Relaxed structures from a DFT study of the gas-phase addition WOF4 + SiH4 → WH(SiH3O)F4

They can include metastable forms and fragments. Learned potentials proposed many of the starting structures.

A free molecule (4 F, 4 H, 1 O, 1 Si and 1 W atoms, singlet), relaxed in ωB97X-D3(BJ):
11
pbc="F F F"
W -1.29 0.157 0.252
F -2.757 1.255 0.54
F -1.398 -0.684 1.895
F -1.037 1.151 -1.285
F -2.496 -1.16 -0.338
H -0.575 1.365 1.246
O 0.368 -0.535 -0.041
Si 1.983 -0.409 -0.481
H 2.092 0.697 -1.456
H 2.36 -1.706 -1.081
H 2.752 -0.131 0.75
